Relaxed point defects in Zn2Mo3O8 (R-3m)

Each is one defect in a periodic cell, named by the atoms that it adds and removes. Nearby atoms may have rearranged, and its site needn't be the most stable one. Unless it was free, the lattice is the bulk crystal's, which may come from another functional.

One O vacancy (Mo18O47Zn12, charge +2), loosely relaxed in r2SCAN:
77
Lattice="-8.6502 -4.9942 0 -8.6502 4.9942 0 -2.8834 -1.6647 -10.4088" pbc="T T T"
Zn -9.087 -4.733 -9.844
Zn -11.574 0.015 -9.688
Zn -5.794 0.038 -9.685
O -11.531 -3.328 -9.238
O -8.611 1.628 -9.203
O -14.36 1.653 -9.203
O -10.154 -5.855 -8.788
O -14.489 -3.169 -8.835
O -8.649 -3.249 -8.789
O -7.25 -0.866 -8.756
O -13.135 -0.842 -8.829
O -10.072 -0.847 -8.782
O -4.296 -0.833 -8.783
O -11.521 1.728 -8.759
Mo -11.528 -4.799 -7.768
Mo -12.819 -2.582 -7.774
Mo -10.256 -2.593 -7.772
Mo -7.014 -2.566 -7.772
Mo -4.458 -2.508 -7.786
Mo -8.701 0.128 -7.784
Mo -9.934 2.373 -7.771
Mo -15.999 -2.762 -7.678
Mo -14.258 0.258 -7.678
O -17.24 -1.662 -6.671
O -14.404 -1.668 -6.686
O -8.656 -1.692 -6.683
O -2.86 -1.637 -6.681
O -15.831 0.779 -6.674
O -12.965 -4.12 -6.591
O -11.56 -1.691 -6.592
O -10.154 -4.12 -6.548
O -5.775 -1.722 -6.529
O -7.27 0.806 -6.491
O -12.98 0.907 -6.496
O -10.044 0.874 -6.529
Zn -8.657 -4.99 -5.644
Zn -11.482 -0.025 -5.597
Zn -5.715 -0.03 -5.593
Zn -14.399 -1.687 -4.727
Zn -8.64 -1.671 -4.735
Zn -11.512 3.328 -4.735
O -12.909 -2.545 -3.853
O -10.135 -2.532 -3.856
O -7.137 -2.539 -3.883
O -14.393 0.052 -3.883
O -2.872 0.055 -3.853
O -7.248 2.446 -3.863
O -13.005 2.457 -3.867
O -10.022 2.457 -3.864
O -8.64 0.046 -3.848
O -17.288 -0.011 -3.747
O -11.522 -0.011 -3.715
O -5.751 -0.009 -3.71
Mo -5.75 -1.861 -2.651
Mo -15.684 0.908 -2.661
Mo -10.234 -4.08 -2.635
Mo -11.525 -1.86 -2.632
Mo -13.113 0.908 -2.643
Mo -9.922 0.92 -2.63
Mo -7.355 0.912 -2.626
Mo -4.152 0.91 -2.619
Mo -8.636 3.136 -2.641
O -8.62 -3.407 -1.631
O -15.899 -0.804 -1.64
O -12.91 -0.805 -1.624
O -10.157 -0.797 -1.619
O -7.132 -0.824 -1.621
O -4.374 -0.817 -1.619
O -11.527 1.588 -1.62
O -5.757 1.58 -1.615
O -10.011 4.189 -1.629
O -11.514 -3.336 -1.176
O -14.403 1.645 -1.201
O -8.642 1.661 -1.179
Zn -14.41 -1.678 -0.771
Zn -8.666 -1.662 -0.794
Zn -11.51 3.327 -0.772

One Zn vacancy (Mo18O48Zn11, charge -2), loosely relaxed in r2SCAN:
77
Lattice="-8.6502 -4.9942 0 -8.6502 4.9942 0 -2.8834 -1.6647 -10.4088" pbc="T T T"
Zn -8.64 -4.987 -9.659
Zn -11.539 -0.01 -9.662
Zn -5.779 0.003 -9.66
O -11.534 -3.324 -9.238
O -5.773 -3.332 -9.234
O -8.646 1.663 -9.238
O -10.14 -5.852 -8.805
O -14.413 -3.261 -8.785
O -8.656 -3.258 -8.784
O -15.802 -0.871 -8.784
O -13.038 -0.861 -8.783
O -10.033 -0.86 -8.786
O -7.267 -0.87 -8.782
O -4.276 -0.859 -8.807
O -11.534 1.724 -8.809
Mo -11.534 -4.829 -7.777
Mo -16.019 -2.598 -7.775
Mo -12.808 -2.583 -7.774
Mo -10.261 -2.582 -7.776
Mo -7.05 -2.599 -7.77
Mo -4.466 -2.577 -7.779
Mo -14.427 0.191 -7.77
Mo -8.643 0.19 -7.772
Mo -9.952 2.417 -7.777
O -2.883 -1.663 -6.795
O -14.418 -1.665 -6.674
O -8.652 -1.663 -6.674
O -12.926 -4.134 -6.566
O -10.144 -4.133 -6.566
O -17.304 -1.721 -6.566
O -11.535 -1.701 -6.553
O -5.765 -1.72 -6.567
O -13.024 0.864 -6.567
O -10.046 0.863 -6.568
O -7.242 0.852 -6.552
O -7.181 -4.144 -6.549
Zn -8.719 -5.032 -5.627
Zn -5.714 -0.032 -5.634
Zn -11.535 0.062 -5.635
Zn -14.42 -1.664 -4.74
Zn -8.652 -1.666 -4.74
O -12.923 -2.521 -3.858
O -10.146 -2.522 -3.857
O -7.162 -2.529 -3.855
O -14.423 0.058 -3.854
O -8.646 0.059 -3.857
O -7.258 2.465 -3.856
O -4.395 -2.536 -3.835
O -2.883 0.082 -3.835
O -10.022 2.458 -3.834
O -8.653 -4.993 -3.725
O -11.535 0.002 -3.731
O -5.765 0 -3.731
Mo -10.281 -4.085 -2.644
Mo -7.057 -4.073 -2.62
Mo -5.74 -1.863 -2.648
Mo -11.535 -1.84 -2.626
Mo -7.361 0.919 -2.626
Mo -4.138 0.909 -2.645
Mo -13.135 0.956 -2.648
Mo -9.935 0.956 -2.647
Mo -8.679 3.132 -2.646
O -8.636 -3.394 -1.625
O -15.908 -0.786 -1.625
O -12.913 -0.814 -1.63
O -10.156 -0.814 -1.63
O -7.162 -0.786 -1.629
O -4.403 -0.786 -1.587
O -1.367 -0.788 -1.584
O -11.534 1.576 -1.587
O -5.783 1.601 -1.63
O -11.537 -3.327 -1.167
O -5.764 -3.326 -1.168
O -8.652 1.663 -1.17
Zn -14.417 -1.665 -0.776
Zn -8.651 -1.664 -0.776
Zn -2.885 -1.665 -0.778

One Mo vacancy (Mo17O48Zn12, charge -2), loosely relaxed in r2SCAN:
77
Lattice="-8.6502 -4.9942 0 -8.6502 4.9942 0 -2.8834 -1.6647 -10.4088" pbc="T T T"
Zn -8.719 -4.953 -9.568
Zn -11.555 -0.02 -9.625
Zn -5.757 0.036 -9.631
O -5.766 -3.293 -9.248
O -8.676 1.655 -9.242
O -11.453 -3.376 -9.12
O -14.601 -3.238 -8.909
O -13.143 -0.708 -8.908
O -10.023 -0.864 -8.821
O -7.256 -0.862 -8.797
O -4.265 -0.868 -8.82
O -15.88 -0.816 -8.772
O -11.528 1.728 -8.79
O -10.215 -5.866 -8.733
O -8.674 -3.2 -8.734
Mo -15.923 -2.609 -7.84
Mo -7.021 -2.573 -7.753
Mo -14.355 0.122 -7.84
Mo -8.634 0.196 -7.787
Mo -13.132 2.392 -7.789
Mo -11.595 -4.797 -7.732
Mo -10.293 -2.542 -7.737
Mo -9.927 2.379 -7.746
O -8.63 -1.669 -6.674
O -14.541 -1.587 -6.69
O -11.521 3.316 -6.668
O -12.827 -4.323 -6.584
O -10.098 -4.155 -6.611
O -17.314 -1.742 -6.552
O -11.312 -1.707 -6.586
O -7.142 -4.102 -6.547
O -5.742 -1.72 -6.534
O -13.024 0.849 -6.545
O -10.032 0.847 -6.532
O -7.241 0.87 -6.544
Zn -17.235 -0.031 -5.72
Zn -11.556 -0.01 -5.685
Zn -5.764 0.022 -5.685
Zn -14.425 -1.654 -4.842
Zn -8.637 -1.674 -4.773
Zn -11.539 3.316 -4.763
O -12.936 -2.52 -3.861
O -10.138 -2.524 -3.863
O -8.647 0.045 -3.851
O -2.882 0.052 -3.863
O -10.044 2.459 -3.853
O -7.161 -2.526 -3.834
O -4.38 -2.527 -3.832
O -14.42 0.046 -3.822
O -7.239 2.465 -3.846
O -17.291 -0.001 -3.743
O -11.543 -0.002 -3.733
O -5.767 -0.007 -3.734
Mo -10.244 -4.07 -2.646
Mo -7.057 -4.072 -2.616
Mo -11.537 -1.85 -2.642
Mo -5.776 -1.847 -2.613
Mo -13.141 0.92 -2.614
Mo -9.932 0.916 -2.63
Mo -7.367 0.916 -2.635
Mo -4.166 0.924 -2.643
Mo -8.642 3.14 -2.646
O -10.037 4.191 -1.652
O -8.662 -3.376 -1.616
O -15.919 -0.805 -1.62
O -12.92 -0.81 -1.626
O -10.136 -0.815 -1.631
O -7.175 -0.811 -1.608
O -4.375 -0.8 -1.63
O -11.529 1.603 -1.63
O -5.763 1.595 -1.633
O -11.529 -3.337 -1.193
O -8.643 1.662 -1.187
O -5.781 -3.325 -1.144
Zn -14.415 -1.675 -0.727
Zn -11.521 3.332 -0.731
Zn -8.679 -1.657 -0.639

One Mo vacancy (Mo17O48Zn12, charge -1, atomic moments summing to 0.9 μB), loosely relaxed in r2SCAN:
77
Lattice="-8.6502 -4.9942 0 -8.6502 4.9942 0 -2.8834 -1.6647 -10.4088" pbc="T T T"
Zn -11.481 0.008 -9.662
Zn -8.72 -4.957 -9.574
Zn -5.742 0.044 -9.636
O -5.827 -3.338 -9.227
O -8.681 1.654 -9.236
O -11.46 -3.379 -9.118
O -14.598 -3.238 -8.894
O -13.097 -0.696 -8.937
O -10.008 -0.863 -8.814
O -7.245 -0.862 -8.773
O -4.282 -0.905 -8.803
O -15.868 -0.819 -8.76
O -11.543 1.719 -8.767
O -10.22 -5.869 -8.735
O -8.682 -3.197 -8.743
Mo -14.304 0.024 -7.872
Mo -15.936 -2.627 -7.837
Mo -7.057 -2.537 -7.771
Mo -8.65 0.205 -7.771
Mo -13.138 2.383 -7.778
Mo -11.596 -4.798 -7.728
Mo -10.307 -2.548 -7.735
Mo -9.928 2.391 -7.74
O -8.629 -1.662 -6.674
O -14.55 -1.562 -6.684
O -11.538 3.308 -6.668
O -12.839 -4.326 -6.597
O -10.097 -4.156 -6.617
O -7.159 -4.069 -6.625
O -17.314 -1.729 -6.557
O -11.321 -1.699 -6.597
O -13.02 0.819 -6.565
O -5.743 -1.72 -6.549
O -10.038 0.856 -6.528
O -7.244 0.866 -6.538
Zn -17.222 -0.019 -5.717
Zn -11.545 -0.008 -5.661
Zn -5.764 0.018 -5.668
Zn -14.407 -1.652 -4.815
Zn -8.64 -1.672 -4.758
Zn -11.541 3.319 -4.752
O -12.929 -2.52 -3.862
O -10.141 -2.523 -3.863
O -8.65 0.05 -3.854
O -2.884 0.056 -3.863
O -10.046 2.46 -3.855
O -7.241 2.466 -3.856
O -7.157 -2.527 -3.839
O -4.381 -2.527 -3.829
O -17.289 0.005 -3.752
O -14.418 0.053 -3.827
O -11.543 -0.001 -3.726
O -5.765 -0.006 -3.732
Mo -8.642 3.142 -2.653
Mo -10.247 -4.068 -2.644
Mo -7.056 -4.069 -2.614
Mo -11.534 -1.851 -2.634
Mo -5.777 -1.847 -2.61
Mo -13.141 0.923 -2.609
Mo -9.932 0.919 -2.63
Mo -7.367 0.92 -2.639
Mo -4.164 0.925 -2.638
O -8.661 -3.379 -1.617
O -15.92 -0.805 -1.623
O -12.918 -0.808 -1.623
O -10.135 -0.812 -1.626
O -7.175 -0.806 -1.61
O -4.378 -0.795 -1.624
O -11.528 1.601 -1.621
O -5.765 1.598 -1.634
O -10.037 4.191 -1.647
O -11.527 -3.338 -1.184
O -8.641 1.669 -1.19
O -5.782 -3.325 -1.137
Zn -14.414 -1.671 -0.735
Zn -8.673 -1.661 -0.65
Zn -2.876 -1.659 -0.738

One interstitial O atom (Mo18O49Zn12, charge -2), loosely relaxed in r2SCAN:
79
Lattice="-8.6502 -4.9942 0 -8.6502 4.9942 0 -2.8834 -1.6647 -10.4088" pbc="T T T"
O -18.449 -1.921 -9.937
Zn -17.339 -0.203 -9.702
Zn -11.44 -0.069 -9.67
Zn -5.717 -0.027 -9.631
O -14.399 1.626 -9.264
O -11.494 -3.347 -9.191
O -8.372 1.402 -9.189
O -8.61 -3.33 -8.761
O -15.732 -0.923 -8.8
O -12.984 -0.894 -8.819
O -9.946 -0.924 -8.802
O -4.197 -0.863 -8.769
O -11.57 1.63 -8.796
O -14.321 -3.31 -8.743
O -7.18 -0.935 -8.747
O -9.943 -5.516 -8.254
Mo -9.79 2.44 -8.024
Mo -7.022 -2.667 -7.776
Mo -14.396 0.139 -7.803
Mo -13.076 2.354 -7.812
Mo -11.539 -4.788 -7.679
Mo -15.928 -2.677 -7.747
Mo -12.761 -2.554 -7.73
Mo -10.211 -2.593 -7.741
Mo -8.522 0.122 -7.697
O -14.373 -1.657 -6.662
O -10.055 0.877 -6.727
O -11.508 3.29 -6.717
O -17.25 -1.798 -6.581
O -5.715 -1.774 -6.564
O -8.604 -1.73 -6.645
O -13.026 0.839 -6.558
O -12.924 -4.086 -6.465
O -11.492 -1.656 -6.542
O -15.769 0.802 -6.544
O -7.224 0.812 -6.431
O -10.204 -3.963 -6.338
Zn -17.357 -0.043 -5.795
Zn -11.473 0.085 -5.702
Zn -5.707 -0.084 -5.648
Zn -14.445 -1.651 -4.755
Zn -8.715 -1.664 -4.755
Zn -2.897 -1.63 -4.817
O -7.172 -2.462 -3.906
O -4.39 -2.466 -3.881
O -14.428 0.115 -3.947
O -8.696 0.056 -3.864
O -7.315 2.445 -3.949
O -10.103 2.452 -3.901
O -8.726 -4.962 -3.822
O -12.959 -2.497 -3.845
O -10.197 -2.484 -3.839
O -11.556 0.013 -3.757
O -2.949 0.078 -3.847
O -5.786 0.044 -3.723
Mo -10.297 -4.051 -2.663
Mo -7.095 -4.029 -2.725
Mo -5.789 -1.807 -2.664
Mo -13.177 0.953 -2.69
Mo -7.402 0.966 -2.659
Mo -8.703 3.165 -2.722
Mo -11.58 -1.815 -2.617
Mo -9.966 0.928 -2.648
Mo -4.217 0.966 -2.608
O -15.938 -0.807 -1.912
O -8.675 -3.369 -1.681
O -12.983 -0.762 -1.664
O -1.419 -0.783 -1.674
O -11.575 1.618 -1.664
O -10.171 -0.785 -1.605
O -7.193 -0.774 -1.649
O -4.416 -0.767 -1.616
O -5.826 1.688 -1.641
O -5.81 -3.297 -1.255
O -11.554 -3.309 -1.164
O -8.673 1.715 -1.213
Zn -2.906 -1.657 -0.77
Zn -8.657 -1.667 -0.719
Zn -14.556 -1.503 -0.684

One interstitial O atom (Mo18O49Zn12, charge -1, atomic moments summing to 0.9 μB), loosely relaxed in r2SCAN:
79
Lattice="-8.6502 -4.9942 0 -8.6502 4.9942 0 -2.8834 -1.6647 -10.4088" pbc="T T T"
O -18.318 -1.944 -9.913
Zn -17.312 -0.136 -9.706
Zn -11.471 -0.052 -9.678
Zn -5.729 -0.013 -9.64
O -14.403 1.625 -9.25
O -11.522 -3.339 -9.179
O -8.354 1.33 -9.188
O -8.624 -3.317 -8.751
O -15.75 -0.921 -8.78
O -12.998 -0.886 -8.812
O -9.972 -0.923 -8.797
O -4.22 -0.854 -8.762
O -11.559 1.661 -8.807
O -14.355 -3.294 -8.737
O -7.183 -0.952 -8.749
O -9.995 -5.497 -8.311
Mo -9.836 2.526 -8.057
Mo -7.024 -2.673 -7.764
Mo -15.954 -2.648 -7.752
Mo -14.393 0.143 -7.786
Mo -13.087 2.36 -7.803
Mo -11.581 -4.774 -7.671
Mo -10.232 -2.607 -7.729
Mo -12.784 -2.546 -7.721
Mo -8.555 0.058 -7.735
O -10.032 0.899 -6.78
O -14.404 -1.656 -6.658
O -11.491 3.286 -6.727
O -17.265 -1.765 -6.614
O -5.721 -1.77 -6.564
O -8.615 -1.73 -6.644
O -13.011 0.844 -6.561
O -12.95 -4.07 -6.455
O -11.498 -1.643 -6.548
O -15.776 0.799 -6.537
O -7.231 0.797 -6.501
O -10.214 -3.983 -6.352
Zn -8.703 -5.023 -5.748
Zn -11.445 0.103 -5.702
Zn -5.734 -0.075 -5.639
Zn -2.888 -1.636 -4.807
Zn -14.442 -1.653 -4.741
Zn -8.702 -1.669 -4.74
O -12.951 -2.504 -3.851
O -7.167 -2.474 -3.901
O -4.386 -2.472 -3.886
O -14.425 0.109 -3.938
O -8.69 0.059 -3.871
O -7.311 2.444 -3.942
O -10.089 2.451 -3.9
O -8.713 -4.966 -3.801
O -10.186 -2.496 -3.843
O -11.548 0.014 -3.766
O -2.934 0.072 -3.849
O -5.783 0.035 -3.725
Mo -10.289 -4.055 -2.654
Mo -7.081 -4.034 -2.709
Mo -5.784 -1.815 -2.662
Mo -13.169 0.952 -2.688
Mo -7.396 0.953 -2.659
Mo -8.696 3.162 -2.711
Mo -11.57 -1.822 -2.625
Mo -9.964 0.923 -2.649
Mo -4.205 0.957 -2.615
O -15.932 -0.81 -1.876
O -8.667 -3.377 -1.665
O -12.966 -0.766 -1.667
O -1.411 -0.788 -1.663
O -11.567 1.615 -1.662
O -10.165 -0.789 -1.611
O -7.187 -0.781 -1.647
O -4.411 -0.772 -1.619
O -5.815 1.67 -1.643
O -11.554 -3.31 -1.164
O -5.795 -3.296 -1.244
O -8.668 1.703 -1.211
Zn -2.903 -1.658 -0.771
Zn -8.657 -1.666 -0.721
Zn -14.512 -1.553 -0.716

One interstitial Mo atom (Mo19O48Zn12, charge +4, atomic moments summing to 1.9 μB), loosely relaxed in r2SCAN:
79
Lattice="-8.6502 -4.9942 0 -8.6502 4.9942 0 -2.8834 -1.6647 -10.4088" pbc="T T T"
Mo -11.533 3.329 -10.38
Zn -8.571 -4.935 -9.657
Zn -11.548 -0.094 -9.65
Zn -5.845 0.042 -9.631
O -11.55 -3.298 -9.183
O -5.81 -3.333 -9.176
O -8.636 1.658 -9.199
O -10.25 -5.871 -9.015
O -11.576 1.829 -9.008
O -4.214 -0.9 -8.945
O -14.435 -3.255 -8.738
O -8.664 -3.259 -8.737
O -15.813 -0.854 -8.739
O -13.045 -0.86 -8.737
O -10.051 -0.862 -8.737
O -7.284 -0.854 -8.733
Mo -11.55 -4.75 -7.709
Mo -16.013 -2.595 -7.75
Mo -12.829 -2.554 -7.739
Mo -10.268 -2.558 -7.738
Mo -7.094 -2.596 -7.734
Mo -4.548 -2.601 -7.708
Mo -14.455 0.178 -7.732
Mo -8.644 0.185 -7.748
Mo -9.895 2.39 -7.727
O -14.433 -1.663 -6.653
O -8.671 -1.65 -6.653
O -2.89 -1.658 -6.704
O -12.959 -4.159 -6.557
O -10.133 -4.164 -6.56
O -17.342 -1.676 -6.572
O -5.77 -1.685 -6.554
O -13.001 0.869 -6.562
O -10.104 0.882 -6.576
O -7.161 -4.121 -6.49
O -11.545 -1.733 -6.495
O -7.292 0.882 -6.502
Zn -8.649 -4.982 -5.578
Zn -11.547 -0.009 -5.607
Zn -5.802 0.017 -5.607
Zn -11.532 3.318 -4.772
Zn -14.381 -1.687 -4.743
Zn -8.64 -1.656 -4.744
O -8.639 0.067 -3.855
O -13.021 2.456 -3.862
O -12.89 -2.549 -3.847
O -10.081 -2.548 -3.774
O -7.184 -2.534 -3.79
O -14.413 0.017 -3.799
O -2.841 0.011 -3.778
O -10.05 2.498 -3.791
O -7.225 2.492 -3.793
O -11.514 -0.015 -3.698
O -5.751 -0.005 -3.698
O -17.292 -0.007 -3.646
Mo -10.286 -4.057 -2.623
Mo -11.54 -1.849 -2.603
Mo -5.728 -1.847 -2.619
Mo -15.633 0.936 -2.643
Mo -13.092 0.931 -2.616
Mo -9.917 0.892 -2.613
Mo -7.354 0.887 -2.612
Mo -4.172 0.927 -2.6
Mo -8.634 3.084 -2.641
O -12.9 -0.811 -1.618
O -10.132 -0.803 -1.613
O -7.137 -0.806 -1.614
O -4.372 -0.813 -1.611
O -11.52 1.593 -1.613
O -5.749 1.589 -1.612
O -15.969 -0.766 -1.408
O -8.607 -3.495 -1.343
O -9.934 4.204 -1.335
O -11.547 -3.325 -1.153
O -8.633 1.632 -1.168
O -14.374 1.667 -1.174
Zn -14.338 -1.708 -0.72
Zn -8.635 -1.573 -0.702
Zn -11.612 3.269 -0.694

One interstitial Mo atom (Mo19O48Zn12, charge +2, atomic moments summing to 1.9 μB), loosely relaxed in r2SCAN:
79
Lattice="-8.6502 -4.9942 0 -8.6502 4.9942 0 -2.8834 -1.6647 -10.4088" pbc="T T T"
Zn -17.321 -0.016 -9.637
Zn -11.504 -0.016 -9.641
Zn -5.764 -0.018 -9.632
O -11.523 -3.363 -9.243
O -14.411 1.646 -9.22
O -8.655 1.628 -9.24
O -14.413 -3.269 -8.793
O -8.633 -3.295 -8.771
O -18.807 -0.902 -8.785
O -15.801 -0.878 -8.813
O -13.022 -0.877 -8.811
O -10.02 -0.901 -8.788
O -7.252 -0.897 -8.777
O -4.274 -0.896 -8.779
O -11.542 1.696 -8.771
Mo -11.538 -4.847 -7.793
Mo -16.025 -2.624 -7.789
Mo -12.799 -2.622 -7.785
Mo -10.23 -2.633 -7.791
Mo -14.413 0.091 -7.836
Mo -8.637 0.146 -7.792
Mo -13.136 2.385 -7.75
Mo -9.945 2.361 -7.788
Mo -7.038 -2.611 -7.746
O -14.413 -1.707 -6.694
O -8.634 -1.702 -6.674
O -11.541 3.294 -6.675
O -10.164 -4.171 -6.556
O -12.902 -4.122 -6.552
O -17.316 -1.767 -6.573
O -11.508 -1.764 -6.573
O -10.011 0.822 -6.554
O -7.275 0.871 -6.552
O -5.761 -1.549 -6.459
O -15.852 0.717 -6.471
O -12.977 0.72 -6.468
Zn -17.432 -0.112 -5.63
Zn -11.394 -0.109 -5.628
Zn -5.763 0.205 -5.604
Mo -5.767 -3.28 -5.445
Zn -14.416 -1.695 -4.775
Zn -8.704 -1.615 -4.766
Zn -2.83 -1.613 -4.766
O -7.103 -2.532 -3.981
O -4.433 -2.53 -3.98
O -14.419 0.15 -3.983
O -12.934 -2.505 -3.838
O -10.144 -2.503 -3.841
O -8.653 0.073 -3.838
O -2.887 0.073 -3.837
O -10.042 2.493 -3.841
O -7.253 2.493 -3.839
O -8.661 -4.982 -3.709
O -11.528 0.014 -3.709
O -5.768 0.032 -3.693
Mo -10.266 -4.056 -2.63
Mo -7.078 -4.066 -2.588
Mo -11.527 -1.837 -2.628
Mo -5.769 -1.795 -2.581
Mo -13.109 0.929 -2.589
Mo -9.926 0.939 -2.629
Mo -7.371 0.958 -2.628
Mo -4.168 0.957 -2.621
Mo -8.662 3.159 -2.627
O -8.617 -3.332 -1.666
O -15.86 -0.768 -1.659
O -12.983 -0.769 -1.665
O -7.182 -0.838 -1.664
O -4.359 -0.838 -1.659
O -11.573 1.669 -1.667
O -10.189 -0.758 -1.603
O -1.355 -0.761 -1.605
O -5.77 1.579 -1.599
O -11.533 -3.31 -1.17
O -5.771 -3.313 -1.157
O -8.653 1.682 -1.174
Zn -14.418 -1.679 -0.723
Zn -8.694 -1.629 -0.726
Zn -2.852 -1.627 -0.708

One interstitial Mo atom (Mo19O48Zn12, charge +5, atomic moments summing to 0.9 μB), loosely relaxed in r2SCAN:
79
Lattice="-8.6502 -4.9942 0 -8.6502 4.9942 0 -2.8834 -1.6647 -10.4088" pbc="T T T"
Mo -2.884 -1.666 -10.38
Zn -8.539 -4.929 -9.68
Zn -11.553 -0.118 -9.642
Zn -5.878 0.043 -9.643
O -5.82 -3.359 -9.165
O -11.551 -3.298 -9.191
O -8.632 1.635 -9.191
O -10.244 -5.914 -9.104
O -4.22 -0.948 -9.026
O -11.582 1.816 -9.025
O -14.44 -3.271 -8.731
O -8.665 -3.276 -8.734
O -15.821 -0.87 -8.732
O -13.052 -0.877 -8.728
O -10.053 -0.879 -8.73
O -7.285 -0.873 -8.725
Mo -11.551 -4.76 -7.73
Mo -16.012 -2.615 -7.741
Mo -12.829 -2.567 -7.743
Mo -10.272 -2.57 -7.74
Mo -7.098 -2.621 -7.726
Mo -4.553 -2.625 -7.711
Mo -14.47 0.159 -7.725
Mo -8.639 0.163 -7.742
Mo -9.899 2.368 -7.731
O -2.893 -1.668 -6.732
O -12.955 -4.191 -6.582
O -10.139 -4.197 -6.58
O -17.355 -1.686 -6.581
O -14.432 -1.682 -6.65
O -8.674 -1.669 -6.649
O -5.765 -1.696 -6.565
O -13.002 0.853 -6.565
O -10.108 0.868 -6.582
O -7.169 -4.137 -6.476
O -11.548 -1.754 -6.493
O -7.295 0.868 -6.492
Zn -8.658 -4.998 -5.563
Zn -11.547 -0.023 -5.609
Zn -5.796 0.003 -5.609
Zn -2.872 -1.659 -4.793
Zn -14.385 -1.671 -4.741
Zn -8.636 -1.64 -4.741
O -12.887 -2.535 -3.856
O -8.636 0.089 -3.856
O -13.012 2.473 -3.876
O -10.075 -2.533 -3.769
O -7.182 -2.519 -3.787
O -14.419 0.028 -3.788
O -2.829 0.02 -3.77
O -10.045 2.53 -3.771
O -7.228 2.524 -3.769
O -11.511 0.004 -3.701
O -5.752 0.014 -3.701
O -17.29 0.002 -3.622
Mo -10.283 -4.035 -2.621
Mo -11.544 -1.828 -2.607
Mo -5.714 -1.828 -2.626
Mo -9.913 0.903 -2.609
Mo -7.354 0.9 -2.606
Mo -4.174 0.947 -2.609
Mo -15.63 0.96 -2.641
Mo -13.087 0.956 -2.626
Mo -8.633 3.093 -2.622
O -12.899 -0.792 -1.626
O -10.13 -0.787 -1.618
O -7.131 -0.79 -1.623
O -4.364 -0.798 -1.618
O -11.52 1.609 -1.616
O -5.744 1.605 -1.617
O -8.601 -3.483 -1.327
O -15.965 -0.718 -1.326
O -11.552 -3.301 -1.16
O -8.633 1.631 -1.158
O -14.365 1.692 -1.186
O -9.94 4.248 -1.248
Zn -14.307 -1.707 -0.707
Zn -8.629 -1.551 -0.707
Zn -11.644 3.263 -0.672

One interstitial Mo atom (Mo19O48Zn12, charge +3, atomic moments summing to 2.8 μB), loosely relaxed in r2SCAN:
79
Lattice="-8.6502 -4.9942 0 -8.6502 4.9942 0 -2.8834 -1.6647 -10.4088" pbc="T T T"
Mo -2.882 -1.665 -10.38
Zn -8.592 -4.961 -9.636
Zn -11.535 -0.068 -9.631
Zn -5.826 0.033 -9.633
O -11.533 -3.314 -9.193
O -5.785 -3.34 -9.189
O -8.636 1.657 -9.196
O -10.205 -5.892 -8.91
O -4.211 -0.9 -8.91
O -11.534 1.797 -8.909
O -14.421 -3.263 -8.74
O -8.649 -3.264 -8.74
O -15.802 -0.864 -8.739
O -13.032 -0.87 -8.738
O -10.035 -0.869 -8.74
O -7.269 -0.862 -8.737
Mo -11.532 -4.763 -7.709
Mo -16.006 -2.603 -7.745
Mo -12.813 -2.572 -7.743
Mo -10.255 -2.571 -7.744
Mo -7.07 -2.601 -7.742
Mo -4.524 -2.612 -7.71
Mo -14.438 0.173 -7.741
Mo -8.634 0.18 -7.743
Mo -9.889 2.383 -7.709
O -14.417 -1.67 -6.656
O -8.654 -1.662 -6.656
O -2.882 -1.665 -6.681
O -12.944 -4.163 -6.551
O -5.757 -1.699 -6.551
O -13 0.858 -6.55
O -10.077 0.859 -6.55
O -10.123 -4.16 -6.549
O -7.149 -4.127 -6.5
O -17.313 -1.692 -6.548
O -11.534 -1.737 -6.503
O -7.271 0.868 -6.501
Zn -8.637 -4.986 -5.59
Zn -11.54 -0.016 -5.607
Zn -5.784 0.003 -5.607
Zn -11.547 3.32 -4.757
Zn -14.4 -1.673 -4.745
Zn -8.647 -1.649 -4.745
O -13.036 2.461 -3.852
O -12.912 -2.536 -3.849
O -10.107 -2.526 -3.8
O -7.186 -2.523 -3.803
O -14.426 0.03 -3.802
O -2.869 0.027 -3.801
O -8.65 0.071 -3.848
O -10.06 2.494 -3.802
O -7.239 2.496 -3.8
O -17.3 -0.002 -3.667
O -11.531 -0.002 -3.696
O -5.768 0.001 -3.696
Mo -10.292 -4.05 -2.641
Mo -11.55 -1.844 -2.609
Mo -5.747 -1.842 -2.609
Mo -15.656 0.947 -2.641
Mo -13.117 0.936 -2.609
Mo -9.928 0.905 -2.606
Mo -7.371 0.906 -2.607
Mo -4.18 0.935 -2.606
Mo -8.651 3.096 -2.641
O -12.914 -0.804 -1.615
O -10.148 -0.797 -1.61
O -7.151 -0.796 -1.613
O -4.383 -0.803 -1.611
O -11.535 1.598 -1.61
O -5.763 1.596 -1.611
O -8.647 -3.462 -1.442
O -15.971 -0.765 -1.442
O -9.977 4.226 -1.44
O -11.548 -3.323 -1.158
O -8.651 1.647 -1.156
O -14.398 1.674 -1.16
Zn -14.356 -1.699 -0.72
Zn -8.648 -1.596 -0.718
Zn -11.591 3.295 -0.715
